Relaxed structures: Cr2Se2ClI

Sheets with different numbers of (001) layers were taken from layered Cr2Se2ClI, stacked as in the bulk. Indices refer to the conventional cell of the ordered crystal (Pmm2). Each sheet stands free in vacuum, and its atoms and in-plane lattice relaxed.

Cr2Se2ClI (Pmm2), spin-polarized, relaxed in rVV10:
{"group": "Pmm2", "cell": {"a": 3.696, "b": 5.07, "c": 7.922}, "sites": [["Cl", "1c", 0.5, 0, 0.7878], ["Cr", "1a", 0, 0, 0.9869], ["Cr", "1d", 0.5, 0.5, 0.2624], ["I", "1b", 0, 0.5, 0.5134], ["Se", "1b", 0, 0.5, 0.0423], ["Se", "1c", 0.5, 0, 0.2087]]}

A sheet of Cr2Se2ClI (Pmm2), 1 layer, spin-polarized, relaxed in r2SCAN+rVV10:
6
Lattice="5.0075 0 0 0 3.6398 0 0 0 18.7489" pbc="T T F"
I 2.504 0 6.513
Cr 2.504 1.82 8.506
Se 0 1.82 8.917
Se 2.504 0 10.232
Cr 0 0 10.661
Cl 0 1.82 12.226

A sheet of Cr2Se2ClI (Pmm2), 1 layer, spin-polarized, relaxed in rVV10:
6
Lattice="5.0527 0 0 0 3.6817 0 0 0 18.7489" pbc="T T F"
I 2.526 0 6.467
Cr 2.526 1.841 8.481
Se 0 1.841 8.925
Se 2.526 0 10.224
Cr 0 0 10.691
Cl 0 1.841 12.266

A sheet of Cr2Se2ClI (Pmm2), 2 layers, spin-polarized, relaxed in r2SCAN+rVV10:
12
Lattice="5.0124 0 0 0 3.6442 0 0 0 26.671" pbc="T T F"
I 2.506 0 6.476
Cr 2.506 1.822 8.468
Se 0 1.822 8.87
Se 2.506 0 10.195
Cr 0 0 10.612
Cl 0 1.822 12.17
I 2.506 0 14.491
Cr 2.506 1.822 16.475
Se 0 1.822 16.878
Se 2.506 0 18.2
Cr 0 0 18.623
Cl 0 1.822 20.186

A sheet of Cr2Se2ClI (Pmm2), 2 layers, spin-polarized, relaxed in rVV10:
12
Lattice="5.0623 0 0 0 3.6887 0 0 0 26.671" pbc="T T F"
I 2.531 0 6.457
Cr 2.531 1.844 8.469
Se 0 1.844 8.9
Se 2.531 0 10.213
Cr 0 0 10.661
Cl 0 1.844 12.234
I 2.531 0 14.428
Cr 2.531 1.844 16.424
Se 0 1.844 16.864
Se 2.531 0 18.165
Cr 0 0 18.628
Cl 0 1.844 20.201
